Relaxed point defects in Cu2Al2TeS3 (C2)

Each is one defect in a periodic cell, named by the atoms that it adds and removes. Nearby atoms may have rearranged, and its site needn't be the most stable one. Unless it was free, the lattice is the bulk crystal's, which may come from another functional.

One interstitial Mg atom (Al12Cu12MgS18Te6, charge +2), loosely relaxed in r2SCAN:
49
Lattice="3.6222 -8.2144 4.9291 3.6222 8.2144 4.9291 -4.8307 0 9.8501" pbc="T T T"
S 1.249 -3.931 3.644
S 1.239 1.553 3.637
Cu -0.442 0.065 4.167
Te 3.531 4.261 4.96
Cu 1.687 -2.73 5.594
Cu 1.562 2.737 5.595
S 0.105 -1.109 6.107
Al -1.59 -2.336 6.804
Al 4.253 -5.233 6.896
Al 4.204 0.3 6.885
Al 4.281 5.766 6.944
S 2.415 -3.98 7.374
S 2.408 1.571 7.37
S 2.412 6.975 7.376
Al 0.542 5.766 7.806
Al 0.577 -5.234 7.852
Al 0.622 0.285 7.851
S -1.231 -3.901 8.498
S -1.223 1.477 8.46
S 4.713 -1.091 8.635
Cu -2.862 -0.058 9.113
Cu 3.258 2.734 9.146
Cu 3.14 -2.726 9.152
Te 1.169 -6.749 9.832
Te 1.16 -1.257 9.832
Te 1.293 4.257 9.794
Cu -0.603 2.533 10.316
Cu -0.82 -2.734 10.524
Cu 5.265 0.065 10.583
S 3.574 -3.927 11.102
S -2.443 -1.193 11.115
S 3.587 1.557 11.108
Al 1.811 -5.203 11.773
Al 1.879 0.228 11.793
S -0.001 -3.954 12.301
S 0.003 1.487 12.313
Mg -0.031 4.066 12.282
S -0.005 6.853 12.301
Al -1.815 -5.205 12.825
Al -1.877 0.227 12.812
S 2.438 -1.194 13.489
Cu 0.812 -2.734 14.08
Cu 0.716 2.677 14.284
Te -1.176 -6.748 14.768
Te -1.164 -1.256 14.774
Cu 2.847 -0.052 15.493
S 1.22 -3.888 16.11
S 1.214 1.499 16.12
Al 1.573 -2.325 17.797

One interstitial Mg atom (Al12Cu12MgS18Te6), loosely relaxed in r2SCAN:
49
Lattice="3.6222 -8.2144 4.9291 3.6222 8.2144 4.9291 -4.8307 0 9.8501" pbc="T T T"
S 1.164 -3.991 3.748
S 1.208 1.53 3.652
Cu -0.455 0.03 4.227
Te 3.538 4.166 4.933
Te 3.616 -6.678 5.006
Cu 1.665 -2.635 5.574
Cu 1.544 2.715 5.603
S -0.038 -1.174 6.171
Al 4.238 0.283 6.863
Al 4.217 -5.193 6.997
Al 4.05 5.562 6.992
S 2.413 -3.873 7.383
S 2.407 1.534 7.389
S 2.327 6.961 7.426
Al 0.583 0.283 7.809
Al 0.586 -5.129 7.853
Al 0.503 5.732 7.899
S -1.215 1.54 8.376
S -1.055 -3.733 8.594
S 4.818 -1.135 8.59
Cu 3.216 -2.699 9.174
Cu 3.145 2.703 9.216
Cu -3.177 -0.25 9.307
Te 1.172 -6.698 9.79
Te 1.241 -1.13 9.931
Te 1.16 4.208 9.887
Cu -0.985 0.092 10.353
Cu -0.849 -2.6 10.626
Cu 5.267 0.027 10.559
Mg -0.839 2.556 10.796
S 3.563 -3.901 11.117
S -2.7 -1.418 11.25
S 3.65 1.583 11.154
Al 1.772 -5.157 11.726
Al 1.829 5.788 11.833
Al 1.899 0.392 11.97
S -0.02 -3.92 12.345
S -0.05 6.98 12.287
Al -1.732 0.475 12.555
S 0.394 1.757 12.829
Al -1.85 -5.167 12.891
Al -1.883 5.775 12.867
S 2.42 -1.197 13.546
Cu 0.705 -2.648 14.121
Cu 1.039 3.106 14.51
Te -1.253 -1.117 14.661
Cu 2.831 0.057 15.468
S 1.098 -3.846 16.106
S 1.228 1.565 16.207

One interstitial Mg atom (Al12Cu12MgS18Te6, charge +1, atomic moments summing to 0.5 μB), loosely relaxed in r2SCAN:
49
Lattice="3.6222 -8.2144 4.9291 3.6222 8.2144 4.9291 -4.8307 0 9.8501" pbc="T T T"
S 1.183 -3.967 3.734
S 1.205 1.551 3.658
Cu -0.443 0.037 4.253
Te 3.574 -1.161 4.884
Te 3.555 4.204 4.947
Te 3.616 -6.671 4.997
Cu 1.64 -2.664 5.602
Cu 1.565 2.742 5.608
S -0.034 -1.179 6.194
Al 4.247 0.299 6.89
Al 4.196 -5.178 6.99
Al 4.082 5.616 7.001
S 2.389 -3.888 7.407
S 2.416 1.553 7.39
S 2.353 6.996 7.431
Al 0.614 0.282 7.809
Al 0.571 -5.148 7.89
Al 0.524 5.76 7.898
S -1.204 1.525 8.43
S -1.123 -3.798 8.609
S 4.816 -1.122 8.613
Cu 3.263 -2.741 9.175
Cu 3.166 2.723 9.212
Cu -3.145 -0.206 9.295
Te 1.184 -6.707 9.826
Te 1.266 -1.169 9.899
Te 1.198 4.242 9.879
Cu -0.945 0.06 10.347
Cu -0.802 -2.632 10.596
Cu 5.257 0.05 10.574
Mg -0.867 2.676 10.692
S 3.576 -3.899 11.142
S -2.617 -1.354 11.239
S 3.631 1.594 11.163
Al 1.779 -5.149 11.749
Al 1.909 0.347 11.933
Al 1.827 5.789 11.857
S -0.02 -3.921 12.346
S -0.049 6.991 12.297
Al -1.807 0.384 12.684
S 0.23 1.644 12.67
Al -1.851 -5.174 12.865
Al -1.885 5.799 12.881
S 2.42 -1.184 13.547
Cu 0.718 -2.648 14.107
Cu 0.935 2.995 14.376
Cu 2.828 0.06 15.47
S 1.076 -3.82 16.113
S 1.216 1.574 16.154
